Relaxed structures: P-3m1 Ge2Sb2Te5(0001) on P63/mmc MoSe2(0001)

4 cells of Ge2Sb2Te5(0001) on 7 of MoSe2(0001), with [1-210] along [5-4-10]; the film is strained by +3.2% and +3.2% in the plane and −3.1% along its normal. The learned potential PET-MAD placed the film on the substrate, for up to three pairs of terminations. DFT then relaxed up to 6 Å on each side of the interface, with the rest of the substrate held and the rest of the film rigid, and the same atoms of each slab alone.

The strained slab of P-3m1 Ge2Sb2Te5(0001) alone (16 Ge, 16 Sb and 40 Te atoms), relaxed in r2SCAN+rVV10:
72
Lattice="-1.655 8.5995 0 -6.6199 -5.733 0 0 0 44.8" pbc="T T F"
Te -4.716 0.887 7.076
Te -1.407 3.755 7.075
Te -5.546 5.187 7.076
Te -2.234 8.054 7.075
Sb -6.358 -3.838 8.722
Sb -3.047 -0.972 8.724
Sb -7.185 0.462 8.723
Sb -3.875 3.328 8.723
Te -5.546 -1.506 10.679
Te -2.236 1.361 10.68
Te -6.373 2.794 10.679
Te -3.063 5.66 10.68
Ge -4.713 0.921 12.324
Ge -1.403 3.788 12.324
Ge -5.54 5.221 12.324
Ge -2.231 8.088 12.324
Te -6.363 -3.86 14.002
Te -3.053 -0.994 14.002
Te -7.191 0.439 14.002
Te -3.881 3.306 14.002
Ge -5.541 -1.471 15.681
Ge -2.231 1.395 15.681
Ge -6.368 2.829 15.681
Ge -3.058 5.695 15.681
Te -4.709 0.915 17.301
Te -1.399 3.782 17.301
Te -5.537 5.215 17.301
Te -2.227 8.082 17.301
Sb -6.367 -3.861 19.27
Sb -3.057 -0.995 19.27
Sb -7.194 0.439 19.27
Sb -3.884 3.305 19.27
Te -5.537 -1.474 20.907
Te -2.227 1.393 20.907
Te -6.364 2.826 20.907
Te -3.054 5.692 20.907
Te -4.708 0.922 23.892
Te -1.398 3.788 23.892
Te -5.535 5.221 23.892
Te -2.225 8.088 23.892
Sb -6.368 -3.856 25.531
Sb -3.058 -0.99 25.531
Sb -7.196 0.444 25.531
Sb -3.886 3.31 25.531
Te -5.536 -1.469 27.501
Te -2.226 1.397 27.501
Te -6.364 2.83 27.501
Te -3.054 5.697 27.501
Ge -4.713 0.921 29.122
Ge -1.403 3.788 29.122
Ge -5.54 5.221 29.122
Ge -2.231 8.088 29.122
Te -6.363 -3.86 30.8
Te -3.053 -0.994 30.8
Te -7.191 0.439 30.8
Te -3.881 3.306 30.8
Ge -5.541 -1.471 32.479
Ge -2.231 1.395 32.479
Ge -6.368 2.829 32.479
Ge -3.058 5.695 32.479
Te -4.708 0.918 34.112
Te -1.398 3.784 34.112
Te -5.535 5.218 34.112
Te -2.225 8.084 34.112
Sb -6.366 -3.854 36.073
Sb -3.056 -0.988 36.073
Sb -7.193 0.445 36.073
Sb -3.883 3.312 36.073
Te -5.534 -1.47 37.716
Te -2.224 1.396 37.716
Te -6.361 2.83 37.716
Te -3.051 5.696 37.716
